Relaxed point defects in Ni7B3 (P63mc)

Each is one defect in a periodic cell, named by the atoms that it adds and removes. Nearby atoms may have rearranged, and its site needn't be the most stable one. Unless it was free, the lattice is the bulk crystal's, which may come from another functional.

One interstitial Si atom (B36Ni84Si), relaxed in r2SCAN with the lattice free:
121
Lattice="0 -0.0095 -8.6767 -10.4126 -6.0193 -0.0063 -10.4126 6.0193 0.0063" pbc="T T T"
Ni -8.186 -3.281 -8.664
Ni -10.377 -2.028 -8.677
Ni -17.357 0.505 -8.673
Ni -10.404 0.505 -8.673
Ni -3.468 0.601 -8.67
Ni -16.043 2.651 -8.651
Ni -11.718 2.651 -8.651
Ni -9.162 2.738 -8.658
Ni -6.972 3.991 -8.67
Ni -3.468 -1.872 -8.623
Ni -10.399 -4.516 -7.849
Ni -19.541 -0.744 -7.83
Ni -15.193 -0.744 -7.829
Ni -12.568 -0.744 -7.829
Ni -8.22 -0.744 -7.83
Ni -5.646 -0.7 -7.838
Ni -1.29 -0.7 -7.838
Ni -6.949 1.503 -7.842
B -12.366 -4.833 -7.508
B -13.881 -2.292 -7.464
B -6.891 -2.259 -7.525
B -18.852 1.128 -7.503
B -8.909 1.128 -7.503
B -4.983 1.186 -7.501
Ni -13.881 1.464 -7.476
B -10.457 3.76 -7.518
B -15.933 1.094 -7.366
B -11.828 1.094 -7.366
Ni -13.881 -4.007 -6.516
Ni -6.975 -3.973 -6.507
Ni -11.681 -2.755 -6.519
Ni -9.137 -2.725 -6.504
Ni -4.775 -2.68 -6.503
Ni -17.351 -0.511 -6.498
Ni -10.41 -0.511 -6.498
Ni -3.468 -0.486 -6.496
Ni -10.374 2.046 -6.501
Ni -12.573 3.339 -6.497
Ni -8.212 3.294 -6.498
Ni -5.667 3.264 -6.512
Ni -11.692 -5.251 -5.688
Ni -9.132 -5.262 -5.691
Ni -13.881 -1.488 -5.654
Ni -6.939 -1.452 -5.705
Ni -8.217 0.757 -5.685
Ni -5.656 0.768 -5.682
Ni -10.41 4.567 -5.699
Ni -15.213 0.756 -5.517
Ni -12.548 0.756 -5.517
B -15.859 -1.17 -5.353
B -11.902 -1.17 -5.353
B -13.881 2.309 -5.361
B -10.397 -3.737 -5.339
B -18.87 -1.126 -5.322
B -8.891 -1.126 -5.322
B -4.974 -1.093 -5.32
B -1.962 -1.093 -5.32
B -6.951 2.282 -5.333
Ni -12.588 -3.276 -4.355
Ni -5.693 -3.204 -4.362
Ni -10.392 -2.01 -4.36
Ni -3.468 -1.979 -4.367
Ni -11.656 2.816 -4.355
Ni -6.956 4.009 -4.354
Ni -8.203 -3.251 -4.343
Ni -17.433 0.507 -4.333
Ni -10.328 0.507 -4.333
Ni -3.468 0.552 -4.333
Ni -4.761 2.744 -4.349
Ni -9.145 2.769 -4.337
Ni -10.401 -4.517 -3.522
Ni -15.211 -0.797 -3.523
Ni -12.55 -0.797 -3.523
Ni -8.193 -0.736 -3.505
Ni -5.674 -0.692 -3.523
Ni -1.261 -0.692 -3.523
Ni -6.948 1.502 -3.515
Ni -13.881 1.583 -3.471
Ni -9.156 5.284 -3.499
B -15.844 1.134 -3.381
B -11.917 1.134 -3.381
B -13.881 -2.266 -3.251
B -12.375 -4.861 -3.154
B -8.464 -4.861 -3.151
B -6.931 -2.264 -3.105
B -8.884 1.158 -3.144
B -4.973 1.158 -3.148
B -10.417 3.755 -3.099
Ni -13.881 -3.966 -2.207
Ni -11.65 -2.783 -2.187
Ni -9.077 -2.759 -2.166
Ni -4.836 -2.604 -2.209
Ni -17.424 -0.587 -2.176
Ni -10.337 -0.587 -2.176
Ni -3.468 -0.476 -2.163
Ni -17.323 1.97 -2.222
Ni -10.438 1.97 -2.222
Ni -5.698 3.236 -2.181
Ni -8.271 3.26 -2.16
Ni -12.513 3.416 -2.202
Ni -15.374 0.642 -1.5
Ni -12.387 0.642 -1.5
Ni -13.881 -1.502 -1.379
Ni -11.69 -5.232 -1.332
Ni -6.919 -1.476 -1.285
Ni -19.521 0.742 -1.321
Ni -8.24 0.742 -1.321
Ni -5.659 0.787 -1.326
Ni -10.429 4.543 -1.279
B -10.364 -3.745 -0.998
B -15.9 -1.224 -1.007
B -11.861 -1.224 -1.007
B -8.874 -1.155 -0.971
B -4.961 -1.061 -0.975
B -1.975 -1.061 -0.975
Si -13.881 2.222 -0.951
B -6.984 2.275 -0.992
B -8.474 4.865 -0.964
B -13.881 0.185 -0.296
Ni -15.155 -3.217 -0.013
Ni -12.606 -3.217 -0.013
